Relaxed crystal structures

Mg3Co4Ge3 (P4/mmm), relaxed in r2SCAN:
{"group": "P4/mmm", "cell": {"a": 3.927, "c": 10.127}, "sites": [["Mg", "1a", 0, 0, 0], ["Mg", "2h", 0.5, 0.5, 0.3367], ["Co", "4i", 0, 0.5, 0.1537], ["Ge", "1c", 0.5, 0.5, 0], ["Ge", "2g", 0, 0, 0.2879]]}

Mg3Co4Ge3 (I4/mmm), relaxed in r2SCAN:
{"group": "I4/mmm", "cell": {"a": 3.918, "c": 18.168}, "sites": [["Mg", "2a", 0, 0, 0], ["Mg", "4e", 0, 0, 0.3124], ["Co", "8g", 0, 0.5, 0.0848], ["Ge", "2b", 0, 0, 0.5], ["Ge", "4e", 0, 0, 0.1591]]}

Mg3Co4Ge3 (P4/nmm), relaxed in r2SCAN:
{"group": "P4/nmm", "origin": 1, "cell": {"a": 3.866, "c": 79.141}, "sites": [["Co", "2a", 0, 0, 0], ["Co", "2c", 0, 0.5, 0.0182], ["Co", "2c", 0, 0.5, 0.9816], ["Co", "4f", 0, 0, 0.036], ["Co", "4f", 0, 0, 0.1142], ["Co", "4f", 0, 0, 0.1913], ["Co", "4f", 0, 0, 0.2685], ["Co", "4f", 0, 0, 0.3457], ["Co", "4f", 0, 0, 0.4228], ["Co", "2b", 0, 0, 0.5], ["Ge", "2c", 0, 0.5, 0.0551], ["Ge", "2c", 0, 0.5, 0.1315], ["Ge", "2c", 0, 0.5, 0.2086], ["Ge", "2c", 0, 0.5, 0.2858], ["Ge", "2c", 0, 0.5, 0.363], ["Ge", "2c", 0, 0.5, 0.4401], ["Ge", "2c", 0, 0.5, 0.5173], ["Ge", "2c", 0, 0.5, 0.5945], ["Ge", "2c", 0, 0.5, 0.6717], ["Ge", "2c", 0, 0.5, 0.7488], ["Ge", "2c", 0, 0.5, 0.8261], ["Ge", "2c", 0, 0.5, 0.903], ["Mg", "2c", 0, 0.5, 0.0896], ["Mg", "2c", 0, 0.5, 0.1668], ["Mg", "2c", 0, 0.5, 0.2439], ["Mg", "2c", 0, 0.5, 0.3211], ["Mg", "2c", 0, 0.5, 0.3983], ["Mg", "2c", 0, 0.5, 0.4754], ["Mg", "2c", 0, 0.5, 0.5526], ["Mg", "2c", 0, 0.5, 0.6298], ["Mg", "2c", 0, 0.5, 0.707], ["Mg", "2c", 0, 0.5, 0.7842], ["Mg", "2c", 0, 0.5, 0.8612], ["Mg", "2c", 0, 0.5, 0.9387]]}

Mg3Co4Ge3 (Cmcm), relaxed in r2SCAN:
{"group": "Cmcm", "cell": {"a": 3.873, "b": 39.605, "c": 3.868}, "sites": [["Co", "4c", 0, 0.0177, 0.25], ["Co", "4c", 0, 0.4831, 0.25], ["Co", "4c", 0, 0.1731, 0.25], ["Co", "4c", 0, 0.3268, 0.25], ["Ge", "4c", 0, 0.9451, 0.25], ["Ge", "4c", 0, 0.6388, 0.25], ["Ge", "4c", 0, 0.7923, 0.25], ["Mg", "4c", 0, 0.5675, 0.25], ["Mg", "4c", 0, 0.8759, 0.25], ["Mg", "4c", 0, 0.722, 0.25]]}

Mg3Co4Ge3 (Cm), relaxed in r2SCAN:
{"group": "Cm", "cell": {"a": 8.453, "b": 5.006, "c": 20.036, "beta": 87.9}, "sites": [["Co", "2a", 0.5, 0, 0], ["Co", "4b", 0.2617, 0.2432, -0.0019], ["Co", "2a", 0.8276, 0, 0.1897], ["Co", "4b", 0.5816, 0.2532, 0.1913], ["Ge", "2a", 0.1676, 0, 0.3899], ["Co", "4b", 0.9205, 0.2507, 0.392], ["Ge", "2a", 0.5223, 0, 0.5951], ["Co", "4b", 0.2718, 0.25, 0.5946], ["Ge", "2a", 0.8836, 0, 0.7993], ["Co", "4b", 0.6198, 0.2521, 0.7973], ["Ge", "2a", 0.6657, 0, 0.0952], ["Ge", "2a", -0.0242, 0, 0.2887], ["Ge", "2a", 0.3441, 0, 0.4931], ["Ge", "2a", 0.7002, 0, 0.6974], ["Ge", "2a", 0.6695, 0, 0.8996], ["Ge", "2a", 0.0037, 0, 0.0634], ["Mg", "2a", 0.0179, 0, 0.927], ["Mg", "2a", 0.3317, 0, 0.1191], ["Mg", "2a", 0.3298, 0, 0.2601], ["Mg", "2a", 0.6527, 0, 0.3161], ["Mg", "2a", 0.6848, 0, 0.4642], ["Mg", "2a", 0.0054, 0, 0.5215], ["Mg", "2a", 0.0396, 0, 0.6686], ["Mg", "2a", 0.3602, 0, 0.7266], ["Mg", "2a", 0.3492, 0, 0.8736]]}

Mg3Co4Ge3 (P21/m), relaxed in r2SCAN:
{"group": "P2_1/m", "cell": {"a": 31.822, "b": 3.961, "c": 6.844, "beta": 92.78}, "sites": [["Co", "2e", 0.0105, 0.25, 0.5967], ["Mg", "2e", 0.1943, 0.25, 0.6095], ["Mg", "2e", 0.3976, 0.25, 0.6577], ["Mg", "2e", 0.6022, 0.25, 0.7026], ["Mg", "2e", 0.8056, 0.25, 0.7556], ["Mg", "2e", 0.0919, 0.25, 0.7323], ["Mg", "2e", 0.2954, 0.25, 0.7746], ["Mg", "2e", 0.4999, 0.25, 0.8195], ["Mg", "2e", 0.7039, 0.25, 0.8636], ["Mg", "2e", 0.9127, 0.25, 0.9152], ["Co", "2e", 0.0168, 0.25, -0.0491], ["Co", "2e", 0.2223, 0.25, -0.0123], ["Co", "2e", 0.4274, 0.25, 0.0329], ["Co", "2e", 0.6319, 0.25, 0.0782], ["Co", "2e", 0.8371, 0.25, 0.1282], ["Co", "2e", 0.1193, 0.25, 0.3594], ["Co", "2e", 0.3252, 0.25, 0.4124], ["Co", "2e", 0.5297, 0.25, 0.4578], ["Co", "2e", 0.7344, 0.25, 0.503], ["Co", "2e", 0.9363, 0.25, 0.5285], ["Ge", "2e", 0.15, 0.25, 0.0477], ["Ge", "2e", 0.3552, 0.25, 0.093], ["Ge", "2e", 0.5596, 0.25, 0.1384], ["Ge", "2e", 0.764, 0.25, 0.1817], ["Co", "2e", 0.9712, 0.25, 0.2288], ["Ge", "2e", 0.0462, 0.25, 0.294], ["Ge", "2e", 0.2531, 0.25, 0.3192], ["Ge", "2e", 0.4574, 0.25, 0.366], ["Ge", "2e", 0.662, 0.25, 0.411], ["Ge", "2e", 0.864, 0.25, 0.4612]]}

Mg3Co4Ge3 (I4/mmm), relaxed in r2SCAN:
{"group": "I4/mmm", "cell": {"a": 3.866, "c": 79.19}, "sites": [["Co", "2a", 0, 0, 0], ["Co", "2b", 0, 0, 0.5], ["Co", "8g", 0, 0.5, 0.0178], ["Co", "8g", 0, 0.5, 0.0958], ["Co", "8g", 0, 0.5, 0.1729], ["Co", "4d", 0, 0.5, 0.25], ["Ge", "4e", 0, 0, 0.0368], ["Ge", "4e", 0, 0, 0.1131], ["Ge", "4e", 0, 0, 0.1901], ["Ge", "4e", 0, 0, 0.2673], ["Ge", "4e", 0, 0, 0.3445], ["Ge", "4e", 0, 0, 0.4214], ["Mg", "4e", 0, 0, 0.0712], ["Mg", "4e", 0, 0, 0.1484], ["Mg", "4e", 0, 0, 0.2255], ["Mg", "4e", 0, 0, 0.3026], ["Mg", "4e", 0, 0, 0.3796], ["Mg", "4e", 0, 0, 0.4572]]}

Mg3Co4Ge3 (P4/nmm), relaxed in r2SCAN:
{"group": "P4/nmm", "origin": 2, "cell": {"a": 3.864, "c": 39.631}, "sites": [["Mg", "2c", 0.25, 0.25, 0.0491], ["Mg", "2c", 0.25, 0.25, 0.2031], ["Mg", "2c", 0.25, 0.25, 0.3574], ["Mg", "2c", 0.25, 0.25, 0.5859], ["Mg", "2c", 0.25, 0.25, 0.7409], ["Mg", "2c", 0.25, 0.25, 0.8949], ["Co", "2a", 0.75, 0.25, 0], ["Co", "2c", 0.25, 0.25, 0.5005], ["Co", "4f", 0.75, 0.25, 0.1542], ["Co", "4f", 0.75, 0.25, 0.3082], ["Co", "4f", 0.75, 0.25, 0.4642], ["Ge", "2c", 0.25, 0.25, 0.1197], ["Ge", "2c", 0.25, 0.25, 0.2736], ["Ge", "2c", 0.25, 0.25, 0.4263], ["Ge", "2c", 0.25, 0.25, 0.6575], ["Ge", "2c", 0.25, 0.25, 0.8111], ["Ge", "2c", 0.25, 0.25, 0.9654]]}
